Relaxed structures: I-42d CdSnP2(101) on I-42d CuBS2(101)

2 cells of CdSnP2(101) on 3 of CuBS2(101), with [010] along [11-1]; the film is strained by +4.6% and −4.4% in the plane and +0.5% along its normal. The learned potential PET-MAD placed the film on the substrate, for up to three pairs of terminations. DFT then relaxed up to 6 Å on each side of the interface, with the rest of the substrate held and the rest of the film rigid, and the same atoms of each slab alone.

The interface (30 B, 20 Cd, 30 Cu, 40 P, 60 S and 20 Sn atoms), relaxed in r2SCAN+rVV10:
200
Lattice="-2.4872 5.1469 0 -12.4358 -5.1469 0 0 0 61.44" pbc="T T F"
S -11.225 -2 6.963
S -6.25 -2 6.963
S -3.763 3.147 6.963
S -11.457 1.064 7.593
S -6.483 1.064 7.593
S -1.509 1.064 7.593
B -12.168 -0.644 7.78
B -7.193 -0.644 7.78
B -2.219 -0.644 7.78
B -9.972 -2.586 8.268
B -7.485 2.561 8.268
B -2.511 2.561 8.268
S -13.757 -0.995 8.611
S -8.783 -0.995 8.611
S -3.808 -0.995 8.611
Cu -12.499 -4.419 9.338
Cu -10.011 0.728 9.338
Cu -5.037 0.728 9.338
S -10.921 -2.906 9.926
S -8.433 2.241 9.926
S -3.459 2.241 9.926
Cu -12.429 -1.292 10.42
Cu -7.454 -1.292 10.42
Cu -4.967 3.855 10.42
S -11.195 0.425 11.233
S -6.221 0.425 11.233
S -1.247 0.425 11.233
B -9.952 -3.274 11.552
B -7.465 1.873 11.552
B -2.49 1.873 11.552
S -13.942 -1.679 12.087
S -8.968 -1.679 12.087
S -6.481 3.468 12.087
B -9.949 -0.092 12.632
B -4.974 -0.092 12.632
B -2.487 5.055 12.632
S -11.192 -3.779 12.946
S -8.705 1.368 12.946
S -3.731 1.368 12.946
Cu -12.436 -2.064 13.72
Cu -7.462 -2.064 13.72
Cu -4.974 3.083 13.72
S -10.929 -0.477 14.265
S -5.955 -0.477 14.265
S -3.468 4.67 14.265
Cu -9.949 -4.037 14.809
Cu -7.462 1.11 14.809
Cu -2.487 1.11 14.809
S -13.679 -2.323 15.584
S -8.705 -2.323 15.584
S -6.218 2.824 15.584
B -9.949 -0.863 15.898
B -4.974 -0.862 15.898
B -2.487 4.284 15.898
S -11.455 -4.422 16.442
S -8.968 0.725 16.442
S -3.994 0.725 16.442
B -12.436 -2.835 16.987
B -7.462 -2.835 16.987
B -4.974 2.312 16.987
S -11.192 -1.375 17.301
S -6.218 -1.375 17.301
S -3.731 3.772 17.301
Cu -12.436 0.339 18.076
Cu -7.462 0.339 18.076
Cu -2.487 0.339 18.076
S -8.442 -3.22 18.62
S -5.955 1.927 18.62
S -0.981 1.927 18.62
Cu -9.949 -1.633 19.164
Cu -4.974 -1.633 19.164
Cu -2.487 3.514 19.164
S -13.679 0.081 19.939
S -8.705 0.081 19.939
S -3.731 0.081 19.939
B -12.436 -3.606 20.253
B -9.949 1.541 20.253
B -4.974 1.541 20.253
S -11.455 -2.018 20.797
S -6.481 -2.018 20.797
S -3.994 3.128 20.797
B -12.436 -0.431 21.342
B -7.462 -0.431 21.342
B -2.487 -0.431 21.342
S -11.192 1.029 21.656
S -6.218 1.029 21.656
S -1.244 1.029 21.656
Cu -9.949 -2.404 22.431
Cu -7.462 2.743 22.431
Cu -2.487 2.743 22.431
S -8.451 -0.806 22.946
S -13.421 -0.833 23.007
S -3.488 -0.79 22.981
Cu -9.955 0.762 23.511
Cu -12.484 -4.414 23.568
Cu -5.005 0.8 23.555
S -8.716 2.503 24.234
S -11.188 -2.705 24.266
S -3.746 2.538 24.272
B -12.425 -1.266 24.641
B -7.454 -1.191 24.554
B -5.008 3.967 24.635
S -11.43 0.328 25.125
S -6.538 0.405 25.171
S -1.567 0.405 25.225
B -9.91 -3.19 25.635
B -7.584 2.004 25.719
B -2.606 2.018 25.737
S -8.673 -1.704 25.936
S -6.258 3.44 26.033
S -13.638 -1.799 26.124
Cu -9.756 0.183 26.523
Cu -4.914 0.113 26.606
Cu -14.729 0.042 26.797
S -10.588 -3.547 27.315
S -3.633 1.761 27.348
S -8.399 1.673 27.392
Cu -7.107 -1.575 27.586
Cu -12.646 -2.983 28.064
Cu -5.018 3.407 28.111
P -0.869 -0.042 28.725
Cd -11.216 0.739 28.941
P -12.072 -1.577 29.73
Cd -3.12 0.535 29.666
P -6.704 3.387 29.745
Sn -6.711 -0.853 29.977
Sn -14.37 -0.919 30.563
P -8.108 -2.932 30.924
P -3.164 2.229 31.43
Sn -10.521 -2.413 31.651
Sn -5.618 2.606 31.834
P -6.807 0.434 32.247
P -11.748 -4.457 32.45
Cd -9.241 1.155 32.923
Cd -1.727 1.037 33.149
P -10.55 -0.933 33.705
P -3.127 -0.979 33.788
Cd -13.029 -0.458 34.345
Cd -5.567 -0.458 34.345
P -6.89 -2.517 35.102
P -1.915 2.63 35.102
Sn -9.326 -2.01 35.685
Sn -4.351 3.137 35.685
P -10.627 -4.048 36.378
P -5.652 1.099 36.378
Sn -13.059 -3.54 37.012
Sn -8.085 1.606 37.012
P -9.366 -0.455 37.648
P -1.904 -0.455 37.648
Cd -11.82 0.047 38.33
Cd -4.358 0.047 38.33
P -13.135 -2.037 39.024
P -5.673 -2.037 39.024
Cd -8.144 -1.524 39.636
Cd -3.17 3.623 39.636
P -9.466 -3.584 40.392
P -4.492 1.563 40.392
Sn -11.902 -3.077 40.975
Sn -6.928 2.07 40.975
P -8.229 0.032 41.668
P -0.768 0.032 41.668
Sn -10.662 0.54 42.303
Sn -3.2 0.54 42.303
P -11.942 -1.521 42.938
P -4.481 -1.521 42.938
Cd -14.397 -1.019 43.62
Cd -6.935 -1.019 43.62
P -8.25 -3.104 44.314
P -3.276 2.043 44.314
Cd -10.721 -2.591 44.926
Cd -5.746 2.556 44.926
P -12.043 -4.65 45.682
P -7.069 0.497 45.682
Sn -9.505 1.004 46.266
Sn -2.043 1.004 46.266
P -10.806 -1.034 46.958
P -3.344 -1.034 46.958
Sn -13.238 -0.526 47.593
Sn -5.777 -0.526 47.593
P -7.058 -2.588 48.229
P -2.083 2.559 48.229
Cd -9.512 -2.086 48.91
Cd -4.537 3.061 48.91
P -10.778 -4.199 49.648
P -5.843 1.019 49.606
Cd -0.845 1.468 50.198
Cd -8.283 1.663 50.277
P -9.538 -0.528 50.813
P -2.143 -0.575 50.995
Sn -11.911 -0.163 51.508
Sn -4.522 0.165 51.621
P -5.99 -1.783 52.249
P -13.272 -2.175 52.31
Sn -8.473 -1.412 52.895
Sn -3.356 3.782 53.096
Cd -11.876 -3.97 53.576
P -11.376 1.237 53.639
P -4.609 1.556 53.725
Cd -7.219 1.772 53.745
P -9.5 0.362 54.537

The strained slab of I-42d CdSnP2(101) alone (20 Cd, 40 P and 20 Sn atoms), relaxed in r2SCAN+rVV10:
80
Lattice="-2.4872 5.1469 0 -12.4358 -5.1469 0 0 0 40.32" pbc="T T F"
P -12.846 -4.219 7.255
P -12.26 -2.187 7.936
Cd -2.817 0.409 8.005
Cd -8.572 1.328 7.986
P -4.596 -1.504 8.21
Sn -14.396 -0.883 8.884
Sn -6.96 -0.704 8.907
P -8.11 -2.927 9.413
P -3.391 2.299 9.587
Sn -10.672 -2.556 10.044
Sn -5.793 2.751 10.264
P -11.82 -4.589 10.926
P -6.924 0.663 11.019
Cd -9.431 1.187 11.499
Cd -1.86 1.241 11.454
P -10.587 -1.017 12.108
P -3.118 -0.859 12.238
Cd -13.031 -0.415 12.831
Cd -5.569 -0.415 12.831
P -6.891 -2.475 13.588
P -1.917 2.672 13.588
Sn -9.328 -1.968 14.171
Sn -4.353 3.179 14.171
P -10.629 -4.006 14.864
P -5.654 1.141 14.864
Sn -13.061 -3.498 15.498
Sn -8.087 1.649 15.498
P -9.368 -0.412 16.134
P -1.906 -0.412 16.134
Cd -11.822 0.09 16.816
Cd -4.36 0.09 16.816
P -13.137 -1.995 17.51
P -5.675 -1.995 17.51
Cd -8.146 -1.482 18.122
Cd -3.172 3.665 18.122
P -9.468 -3.541 18.878
P -4.494 1.606 18.878
Sn -11.904 -3.034 19.462
Sn -6.93 2.113 19.462
P -8.231 0.075 20.154
P -0.77 0.075 20.154
Sn -10.664 0.583 20.789
Sn -3.202 0.583 20.789
P -11.944 -1.479 21.424
P -4.483 -1.479 21.424
Cd -14.398 -0.977 22.107
Cd -6.937 -0.977 22.107
P -8.252 -3.061 22.8
P -3.277 2.086 22.8
Cd -10.723 -2.548 23.412
Cd -5.748 2.599 23.412
P -12.045 -4.608 24.168
P -7.07 0.539 24.168
Sn -9.506 1.046 24.752
Sn -2.045 1.046 24.752
P -10.808 -0.992 25.445
P -3.346 -0.992 25.445
Sn -13.24 -0.484 26.079
Sn -5.779 -0.484 26.079
P -7.059 -2.545 26.715
P -2.085 2.602 26.715
Cd -9.514 -2.043 27.397
Cd -4.539 3.104 27.397
P -10.78 -4.156 28.135
P -5.845 1.061 28.092
Cd -0.847 1.51 28.684
Cd -8.285 1.706 28.763
P -9.54 -0.485 29.299
P -2.144 -0.532 29.481
Sn -11.913 -0.12 29.995
Sn -4.524 0.208 30.107
P -5.992 -1.741 30.735
P -13.274 -2.133 30.796
Sn -8.475 -1.369 31.381
Sn -3.358 3.825 31.582
Cd -11.878 -3.927 32.062
P -11.378 1.28 32.126
P -4.611 1.599 32.211
Cd -7.221 1.814 32.231
P -9.502 0.405 33.023

The interface (30 B, 20 Cd, 30 Cu, 40 P, 60 S and 20 Sn atoms), relaxed in r2SCAN+rVV10:
200
Lattice="-2.4872 5.1469 0 -12.4358 -5.1469 0 0 0 61.44" pbc="T T F"
S -11.225 -2 6.721
S -6.25 -2 6.721
S -3.763 3.147 6.721
S -11.457 1.064 7.35
S -6.483 1.064 7.35
S -1.509 1.064 7.35
B -12.168 -0.644 7.538
B -7.193 -0.644 7.538
B -2.219 -0.644 7.538
B -9.972 -2.586 8.026
B -7.485 2.561 8.026
B -2.511 2.561 8.026
S -13.757 -0.995 8.368
S -8.783 -0.995 8.368
S -3.808 -0.995 8.368
Cu -12.499 -4.419 9.096
Cu -10.011 0.728 9.096
Cu -5.037 0.728 9.096
S -10.921 -2.906 9.683
S -8.433 2.241 9.683
S -3.459 2.241 9.683
Cu -12.429 -1.292 10.177
Cu -7.454 -1.292 10.177
Cu -4.967 3.855 10.177
S -11.195 0.425 10.991
S -6.221 0.425 10.991
S -1.247 0.425 10.991
B -9.952 -3.274 11.309
B -7.465 1.873 11.309
B -2.49 1.873 11.309
S -13.942 -1.679 11.845
S -8.968 -1.679 11.845
S -6.481 3.468 11.845
B -9.949 -0.092 12.389
B -4.974 -0.092 12.389
B -2.487 5.055 12.389
S -11.192 -3.779 12.703
S -8.705 1.368 12.703
S -3.731 1.368 12.703
Cu -12.436 -2.064 13.478
Cu -7.462 -2.064 13.478
Cu -4.974 3.083 13.478
S -10.929 -0.477 14.022
S -5.955 -0.477 14.022
S -3.468 4.67 14.022
Cu -9.949 -4.037 14.567
Cu -7.462 1.11 14.567
Cu -2.487 1.11 14.567
S -13.679 -2.323 15.341
S -8.705 -2.323 15.341
S -6.218 2.824 15.341
B -9.949 -0.863 15.655
B -4.974 -0.862 15.655
B -2.487 4.284 15.655
S -11.455 -4.422 16.2
S -8.968 0.725 16.2
S -3.994 0.725 16.2
B -12.436 -2.835 16.744
B -7.462 -2.835 16.744
B -4.974 2.312 16.744
S -11.192 -1.375 17.058
S -6.218 -1.375 17.058
S -3.731 3.772 17.058
Cu -12.436 0.339 17.833
Cu -7.462 0.339 17.833
Cu -2.487 0.339 17.833
S -8.442 -3.22 18.377
S -5.955 1.927 18.377
S -0.981 1.927 18.377
Cu -9.949 -1.633 18.922
Cu -4.974 -1.633 18.922
Cu -2.487 3.514 18.922
S -13.679 0.081 19.696
S -8.705 0.081 19.696
S -3.731 0.081 19.696
B -12.436 -3.606 20.01
B -9.949 1.541 20.01
B -4.974 1.541 20.01
S -11.455 -2.018 20.555
S -6.481 -2.018 20.555
S -3.994 3.128 20.555
B -12.436 -0.431 21.099
B -7.462 -0.431 21.099
B -2.487 -0.431 21.099
S -11.192 1.029 21.413
S -6.218 1.029 21.413
S -1.244 1.029 21.413
Cu -9.949 -2.404 22.188
Cu -7.462 2.743 22.188
Cu -2.487 2.743 22.188
S -13.44 -0.793 22.737
S -8.439 -0.83 22.742
S -3.467 -0.828 22.726
Cu -12.494 -4.377 23.312
Cu -9.988 0.732 23.309
Cu -4.994 0.734 23.287
S -11.232 -2.633 23.985
S -8.691 2.431 24.026
S -3.731 2.46 24.005
B -7.448 -1.269 24.362
B -12.466 -1.198 24.379
B -4.968 3.895 24.364
S -6.462 0.301 24.924
S -1.557 0.353 24.935
S -11.508 0.405 24.953
B -10.074 -3.127 25.42
B -7.401 1.969 25.41
B -2.628 1.915 25.517
S -13.718 -1.764 25.774
S -8.727 -1.73 25.771
S -6.117 3.34 25.787
Cu -12.286 -5.047 26.263
Cu -4.757 0.075 26.277
Cu -9.827 0.119 26.568
S -11.055 -3.411 27.05
S -8.161 1.658 27.109
S -3.462 1.599 27.154
Cu -6.264 -1.388 27.68
Cu -12.624 -1.875 27.801
Cd -8.373 -2.969 28.287
P -10.986 -0.344 28.427
Cu -6.699 0.932 28.788
P -1.923 3.52 29.397
Cd -13.22 0.579 29.518
P -7.17 -1.105 29.68
Sn -1.99 -0.748 29.651
Sn -9.612 -0.718 30.428
P -5.851 2.247 30.444
P -10.809 -2.78 31.201
Sn -5.626 -2.244 31.423
Sn -13.305 -2.444 31.534
P -2.05 0.538 31.968
P -9.479 0.943 32.243
Cd -4.472 1.363 32.584
Cd -11.918 1.158 32.942
P -13.287 -0.878 33.502
P -5.739 -0.742 33.45
Cd -8.24 -0.287 34.082
Cd -0.779 -0.287 34.082
P -9.562 -2.347 34.839
P -4.588 2.8 34.839
Sn -11.998 -1.84 35.422
Sn -4.537 -1.84 35.422
P -8.325 1.269 36.115
P -0.864 1.269 36.115
Sn -8.271 -3.37 36.749
Sn -3.297 1.777 36.749
P -12.039 -0.284 37.385
P -4.577 -0.284 37.385
Cd -12.006 -4.929 38.067
Cd -7.031 0.217 38.067
P -8.346 -1.867 38.761
P -3.372 3.28 38.761
Cd -10.817 -1.354 39.372
Cd -3.356 -1.354 39.372
P -12.139 -3.413 40.129
P -7.165 1.734 40.129
Sn -7.114 -2.906 40.712
Sn -2.139 2.241 40.712
P -10.902 0.203 41.405
P -3.441 0.203 41.405
Sn -10.848 -4.436 42.039
Sn -5.873 0.71 42.039
P -7.154 -1.351 42.675
P -2.179 3.796 42.675
Cd -9.608 -0.849 43.357
Cd -2.146 -0.849 43.357
P -10.923 -2.933 44.051
P -5.949 2.214 44.051
Cd -13.394 -2.42 44.663
Cd -5.932 -2.42 44.663
P -9.741 0.667 45.419
P -2.28 0.667 45.419
Sn -9.69 -3.973 46.002
Sn -4.716 1.174 46.002
P -13.479 -0.864 46.695
P -6.017 -0.864 46.695
Sn -8.45 -0.356 47.33
Sn -0.988 -0.356 47.33
P -9.73 -2.417 47.965
P -4.756 2.73 47.965
Cd -12.184 -1.915 48.647
Cd -4.723 -1.915 48.647
P -8.486 1.141 49.346
P -1.02 1.139 49.355
Cd -3.509 1.645 49.917
Cd -8.408 -3.349 49.993
P -12.272 -0.295 50.625
P -4.852 -0.392 50.68
Sn -14.706 0.087 51.315
Sn -7.298 0.114 51.335
P -3.577 3.203 51.953
Sn -10.921 -1.691 52.145
P -8.471 -1.969 52.217
Sn -3.543 -1.409 52.61
P -12.029 -3.563 53.344
P -7.44 1.744 53.276
Cd -2.14 1.79 53.522
Cd -5.427 0.806 54.322
P -3.24 -0.145 54.762

The strained slab of I-42d CdSnP2(101) alone (20 Cd, 40 P and 20 Sn atoms), relaxed in r2SCAN+rVV10:
80
Lattice="-2.4872 5.1469 0 -12.4358 -5.1469 0 0 0 40.32" pbc="T T F"
P -10.716 -0.26 6.784
Cd -10.018 2.012 7.183
Cd -12.901 0.291 7.989
P -2.109 3.481 8.229
P -7.007 -1.04 8.314
Sn -9.498 -0.839 8.921
P -5.888 2.16 9.289
Sn -4.26 4 9.399
P -10.764 -2.933 9.619
Sn -13.17 -2.429 10.225
Sn -5.745 -2.304 10.166
P -2.118 0.74 10.942
P -9.484 0.753 10.882
Cd -4.647 1.289 11.454
Cd -11.914 1.217 11.572
P -13.239 -0.88 12.218
P -5.782 -0.852 12.226
Cd -8.241 -0.329 12.841
Cd -3.267 4.818 12.841
P -9.563 -2.389 13.597
P -4.589 2.758 13.597
Sn -11.999 -1.882 14.18
Sn -7.025 3.265 14.18
P -8.326 1.227 14.873
P -0.865 1.227 14.873
Sn -8.272 -3.412 15.508
Sn -3.297 1.735 15.508
P -12.04 -0.327 16.143
P -4.578 -0.327 16.143
Cd -14.494 0.175 16.825
Cd -7.032 0.175 16.825
P -8.347 -1.909 17.519
P -3.373 3.238 17.519
Cd -10.818 -1.396 18.131
Cd -5.844 3.751 18.131
P -12.14 -3.455 18.887
P -7.165 1.692 18.887
Sn -9.602 2.199 19.471
Sn -2.14 2.199 19.471
P -10.903 0.161 20.163
P -3.441 0.161 20.163
Sn -10.848 -4.479 20.798
Sn -5.874 0.668 20.798
P -7.155 -1.393 21.433
P -2.18 3.754 21.433
Cd -9.609 -0.891 22.116
Cd -4.634 4.256 22.116
P -10.924 -2.975 22.81
P -5.949 2.172 22.81
Cd -13.394 -2.462 23.421
Cd -8.42 2.685 23.421
P -9.742 0.625 24.177
P -2.281 0.625 24.177
Sn -12.178 1.132 24.761
Sn -4.717 1.132 24.761
P -13.479 -0.906 25.454
P -6.018 -0.906 25.454
Sn -8.451 -0.398 26.088
Sn -0.989 -0.398 26.088
P -9.731 -2.459 26.724
P -4.757 2.688 26.724
Cd -12.185 -1.957 27.406
Cd -7.211 3.189 27.406
P -8.486 1.099 28.104
P -1.021 1.097 28.113
Cd -3.509 1.603 28.675
Cd -8.409 -3.391 28.751
P -4.853 -0.434 29.439
P -12.273 -0.337 29.384
Sn -14.707 0.045 30.073
Sn -7.298 0.072 30.094
P -3.578 3.161 30.712
Sn -10.922 -1.733 30.903
P -8.472 -2.011 30.976
Sn -3.543 -1.451 31.368
P -7.441 1.702 32.034
P -12.03 -3.605 32.102
Cd -2.141 1.748 32.28
Cd -5.428 0.764 33.08
P -3.24 -0.187 33.52

The interface (30 B, 20 Cd, 30 Cu, 40 P, 60 S and 20 Sn atoms), relaxed in r2SCAN+rVV10:
200
Lattice="-2.4872 5.1469 0 -12.4358 -5.1469 0 0 0 64" pbc="T T F"
S -13.084 -0.059 7.696
S -8.109 -0.059 7.696
S -3.135 -0.059 7.696
Cu -9.862 -1.193 7.846
Cu -4.887 -1.193 7.846
Cu -2.4 3.954 7.846
Cu -12.195 -3.938 8.668
Cu -9.708 1.209 8.668
Cu -4.734 1.209 8.668
S -11.245 -2.009 9.216
S -6.271 -2.009 9.216
S -3.783 3.138 9.216
B -12.481 -0.499 9.462
B -7.507 -0.499 9.462
B -2.533 -0.499 9.462
S -11.454 1.075 10.033
S -6.479 1.075 10.033
S -1.505 1.075 10.033
B -9.939 -2.486 10.594
B -7.451 2.661 10.594
B -2.477 2.661 10.594
S -13.689 -1.021 10.904
S -8.715 -1.021 10.904
S -3.74 -1.021 10.904
Cu -12.448 -4.452 11.676
Cu -9.961 0.695 11.676
Cu -4.987 0.695 11.676
S -10.921 -2.882 12.22
S -8.434 2.265 12.22
S -3.46 2.265 12.22
Cu -12.436 -1.294 12.764
Cu -7.462 -1.294 12.764
Cu -4.974 3.853 12.764
S -11.192 0.421 13.538
S -6.218 0.42 13.538
S -1.244 0.42 13.538
B -9.949 -3.266 13.852
B -7.462 1.881 13.852
B -2.487 1.881 13.852
S -13.942 -1.679 14.397
S -8.968 -1.679 14.397
S -6.481 3.468 14.397
B -9.949 -0.092 14.941
B -4.974 -0.092 14.941
B -2.487 5.055 14.941
S -11.192 -3.779 15.255
S -8.705 1.368 15.255
S -3.731 1.368 15.255
Cu -12.436 -2.064 16.03
Cu -7.462 -2.064 16.03
Cu -4.974 3.083 16.03
S -10.929 -0.477 16.574
S -5.955 -0.477 16.574
S -3.468 4.67 16.574
Cu -9.949 -4.037 17.119
Cu -7.462 1.11 17.119
Cu -2.487 1.11 17.119
S -13.679 -2.323 17.893
S -8.705 -2.323 17.893
S -6.218 2.824 17.893
B -9.949 -0.863 18.207
B -4.974 -0.862 18.207
B -2.487 4.284 18.207
S -11.455 -4.422 18.752
S -8.968 0.725 18.752
S -3.994 0.725 18.752
B -12.436 -2.835 19.296
B -7.462 -2.835 19.296
B -4.974 2.312 19.296
S -11.192 -1.375 19.61
S -6.218 -1.375 19.61
S -3.731 3.772 19.61
Cu -12.436 0.339 20.385
Cu -7.462 0.339 20.385
Cu -2.487 0.339 20.385
S -8.442 -3.22 20.929
S -5.955 1.927 20.929
S -0.981 1.927 20.929
Cu -9.949 -1.633 21.474
Cu -4.974 -1.633 21.474
Cu -2.487 3.514 21.474
S -13.679 0.081 22.248
S -8.705 0.081 22.248
S -3.731 0.081 22.248
B -12.436 -3.606 22.562
B -9.949 1.541 22.562
B -4.974 1.541 22.562
S -11.455 -2.018 23.107
S -6.481 -2.018 23.107
S -3.994 3.128 23.107
B -7.466 -0.417 23.65
B -2.49 -0.428 23.649
B -12.451 -0.433 23.652
S -11.201 1.02 23.959
S -6.209 1.026 23.982
S -1.246 1.026 23.978
Cu -9.94 -2.412 24.751
Cu -7.463 2.745 24.78
Cu -2.49 2.744 24.752
S -13.413 -0.811 25.281
S -8.461 -0.787 25.262
S -3.459 -0.789 25.279
Cu -12.526 -4.452 25.884
Cu -10.039 0.716 25.851
Cu -4.973 0.795 25.887
S -11.237 -2.736 26.532
S -8.836 2.451 26.519
S -3.727 2.517 26.615
B -12.404 -1.159 26.89
B -7.507 -1.111 26.912
B -4.967 3.974 26.94
B -7.272 2.076 27.346
B -9.67 -3.084 27.399
S -6.503 0.41 27.547
S -11.435 0.357 27.598
S -1.547 0.37 27.587
B -2.498 2.071 28.059
S -6.413 3.509 28.137
S -8.726 -1.737 28.238
S -13.488 -1.797 28.31
P -3.416 2.168 29.814
Cd -2.744 4.63 29.799
Cd -5.846 2.673 30.601
P -7.238 0.589 31.021
P -12.006 -3.772 31.208
Sn -2.029 1.468 31.799
P -10.969 -0.702 32.066
Sn -9.376 1.166 32.184
P -3.384 -0.631 32.374
Sn -5.796 -0.099 32.996
Sn -13.294 -0.016 32.976
P -7.172 -2.085 33.728
P -2.161 3.08 33.707
Cd -9.707 -1.548 34.239
Cd -4.599 3.527 34.363
P -10.843 -3.692 35.021
P -5.878 1.418 35.009
Cd -13.309 -3.167 35.634
Cd -8.335 1.98 35.634
P -9.657 -0.079 36.39
P -2.195 -0.08 36.39
Sn -12.093 0.427 36.973
Sn -4.631 0.427 36.973
P -13.394 -1.61 37.666
P -5.933 -1.61 37.666
Sn -8.365 -1.103 38.301
Sn -3.391 4.044 38.301
P -9.646 -3.164 38.936
P -4.672 1.983 38.936
Cd -12.1 -2.662 39.618
Cd -7.126 2.485 39.618
P -8.441 0.401 40.312
P -0.979 0.401 40.312
Cd -10.911 0.914 40.924
Cd -3.45 0.914 40.924
P -12.233 -1.146 41.68
P -4.772 -1.146 41.68
Sn -7.208 -0.639 42.264
Sn -2.234 4.508 42.264
P -8.509 -2.677 42.956
P -3.535 2.47 42.956
Sn -10.942 -2.169 43.591
Sn -5.968 2.978 43.591
P -12.223 -4.231 44.227
P -7.248 0.916 44.227
Cd -9.702 1.418 44.909
Cd -2.241 1.418 44.909
P -11.017 -0.666 45.603
P -3.556 -0.666 45.603
Cd -13.488 -0.153 46.214
Cd -6.027 -0.153 46.214
P -7.349 -2.212 46.97
P -2.374 2.935 46.97
Sn -9.785 -1.705 47.554
Sn -4.81 3.442 47.554
P -11.086 -3.743 48.247
P -6.112 1.404 48.247
Sn -8.544 1.911 48.881
Sn -1.083 1.911 48.881
P -9.825 -0.15 49.517
P -2.363 -0.15 49.517
Cd -12.279 0.352 50.199
Cd -4.817 0.352 50.199
P -13.554 -1.739 50.897
P -6.089 -1.741 50.906
Cd -8.577 -1.235 51.468
Cd -3.528 4.065 51.544
P -9.921 -3.271 52.232
P -4.905 1.972 52.177
Sn -12.366 -2.766 52.887
Sn -7.339 2.354 52.866
P -8.645 0.323 53.505
Sn -3.554 0.576 53.696
P -1.104 0.298 53.769
Sn -11.098 0.859 54.161
P -12.509 -1.136 54.827
P -4.662 -1.295 54.895
Cd -7.209 -1.09 55.073
Cd -10.496 -2.074 55.873
P -8.308 -3.024 56.313
